Relaxed structures: P-31m Ta2N(10-10) on Pm-3n W(100)

1 cell of Ta2N(10-10) on 1 of W(100), with [0001] along [010]; the film is strained by +2.3% and −4.6% in the plane and +1.0% along its normal. The learned potential PET-MAD placed the film on the substrate, for up to three pairs of terminations. DFT then relaxed up to 6 Å on each side of the interface, with the rest of the substrate held and the rest of the film rigid, and the same atoms of each slab alone.

The interface (9 N, 18 Ta and 20 W atoms), relaxed in r2SCAN+rVV10:
47
Lattice="5.037 0 0 0 5.037 0 0 0 38.4" pbc="T T F"
W 5.032 2.516 6.542
W 0.002 0 7.505
W 2.521 1.248 7.745
W 2.522 3.786 7.746
W 0 2.517 8.921
W 1.252 0 10.171
W 2.519 2.519 10.193
W 3.79 5.035 10.171
W 0.001 2.517 11.458
W 0 0 12.697
W 2.519 1.259 12.697
W 2.519 3.778 12.697
W 0.004 2.516 14
W 2.523 2.443 15.165
W 1.237 5.027 15.221
W 3.789 5.014 15.219
W 5.028 2.48 16.558
W 2.47 3.737 17.377
W 2.534 1.285 17.836
W 0.006 5.005 17.923
Ta 0.11 2.537 19.39
N 3.873 0.884 19.509
Ta 2.721 4.183 19.827
Ta 0.104 0.028 21.058
Ta 2.603 1.71 21.082
N 1.293 3.363 21.087
N 3.885 0.878 22.643
Ta 0.107 2.561 22.599
Ta 2.574 4.26 22.651
N 3.883 3.41 24.138
Ta 0.132 0.043 24.162
Ta 2.579 1.748 24.163
N 1.357 0.896 25.712
Ta 0.079 2.56 25.712
Ta 2.633 4.265 25.714
Ta 0.128 0.056 27.241
Ta 2.585 1.733 27.246
N 3.876 3.414 27.27
N 3.875 0.895 28.766
Ta 0.132 2.586 28.793
Ta 2.579 4.24 28.792
Ta 0.092 0.042 30.315
Ta 2.614 1.75 30.314
N 1.355 3.417 30.387
Ta 4.972 2.534 31.735
Ta 2.784 4.295 31.732
N 3.875 0.898 31.889

The strained slab of P-31m Ta2N(10-10) alone (9 N and 18 Ta atoms), relaxed in r2SCAN+rVV10:
27
Lattice="5.037 0 0 0 5.037 0 0 0 25.6" pbc="T T F"
N 3.836 0.889 6.594
Ta 4.952 2.49 6.783
Ta 2.719 4.324 6.784
N 1.317 3.407 8.099
Ta 0.047 0.047 8.16
Ta 2.587 1.73 8.161
Ta 0.084 2.575 9.689
Ta 2.55 4.239 9.689
N 3.835 0.888 9.755
Ta 0.093 0.044 11.244
Ta 2.542 1.733 11.245
N 3.836 3.408 11.23
N 1.318 0.891 12.798
Ta 0.04 2.554 12.798
Ta 2.594 4.26 12.801
Ta 0.089 0.05 14.328
Ta 2.546 1.728 14.333
N 3.837 3.409 14.357
N 3.836 0.889 15.852
Ta 0.093 2.581 15.88
Ta 2.54 4.235 15.879
Ta 0.053 0.037 17.401
Ta 2.575 1.745 17.401
N 1.316 3.412 17.474
Ta 4.933 2.529 18.822
Ta 2.745 4.289 18.819
N 3.836 0.893 18.976

The interface (9 N, 18 Ta and 20 W atoms), relaxed in r2SCAN+rVV10:
47
Lattice="5.037 0 0 0 5.037 0 0 0 38.4" pbc="T T F"
W 2.52 2.518 6.753
W 3.787 0.003 6.874
W 1.271 5.031 6.877
W 0 2.517 7.738
W 0.002 0 9.211
W 2.518 1.267 9.206
W 2.521 3.767 9.205
W 0.001 2.519 10.378
W 1.259 0 11.681
W 3.778 0 11.681
W 2.519 2.519 11.681
W 5.03 2.515 12.928
W 2.51 1.271 14.207
W 2.5 3.783 14.194
W 5.016 5.03 14.197
W 5.022 2.506 15.452
W 2.483 2.466 16.691
W 1.252 4.987 16.666
W 3.782 5.027 16.759
W 4.928 2.642 18.005
Ta 2.48 3.659 19.221
Ta 0.093 0.253 19.374
N 1.258 2.013 19.44
Ta 2.468 1.182 20.846
N 3.717 4.565 20.812
Ta 4.967 2.856 20.89
Ta 4.96 0.369 22.411
N 1.234 2.028 22.433
Ta 2.512 3.711 22.382
Ta 2.523 1.186 23.935
Ta 4.973 2.891 23.939
N 1.234 4.557 23.91
Ta 5.026 0.373 25.486
N 3.749 2.041 25.484
Ta 2.471 3.705 25.484
Ta 2.52 1.2 27.013
Ta 4.977 2.878 27.018
N 1.231 4.559 27.043
N 1.23 2.04 28.538
Ta 4.971 0.348 28.564
Ta 2.524 3.731 28.566
Ta 2.484 1.187 30.087
Ta 5.006 2.895 30.087
N 3.747 4.562 30.16
Ta 0.139 0.403 31.505
Ta 2.327 3.679 31.507
N 1.23 2.043 31.661
